Relaxed crystal structures

BiOsTcO6 (P312), relaxed in r2SCAN:
{"group": "P312", "cell": {"a": 5.251, "c": 4.925}, "sites": [["Bi", "1a", 0, 0, 0], ["Tc", "1d", "1/3", "2/3", 0.5], ["Os", "1f", "2/3", "1/3", 0.5], ["O", "6l", -0.0054, 0.3632, 0.2828]]}

Bi2CoMnO6 (R3), relaxed in r2SCAN:
{"group": "R3", "cell": {"a": 5.52, "c": 13.56}, "sites": [["Bi", "3a", 0, 0, 0], ["Bi", "3a", 0, 0, 0.4975], ["Co", "3a", 0, 0, 0.2256], ["Mn", "3a", 0, 0, 0.7185], ["O", "9b", 0.4473, 0.0298, 0.9612], ["O", "9b", -0.0017, -0.438, 0.4566]]}

BiMnRuO6 (P-31c), relaxed in r2SCAN:
{"group": "P-31c", "cell": {"a": 5.074, "c": 9.822}, "sites": [["Bi", "2b", 0, 0, 0], ["Mn", "2c", "1/3", "2/3", 0.25], ["Ru", "2d", "2/3", "1/3", 0.25], ["O", "12i", 0.0083, 0.376, 0.143]]}

BiMnRuO6 (P312), relaxed in r2SCAN:
{"group": "P312", "cell": {"a": 5.074, "c": 4.912}, "sites": [["Bi", "1a", 0, 0, 0], ["Mn", "1d", "1/3", "2/3", 0.5], ["Ru", "1f", "2/3", "1/3", 0.5], ["O", "6l", 0.0081, 0.376, 0.2859]]}
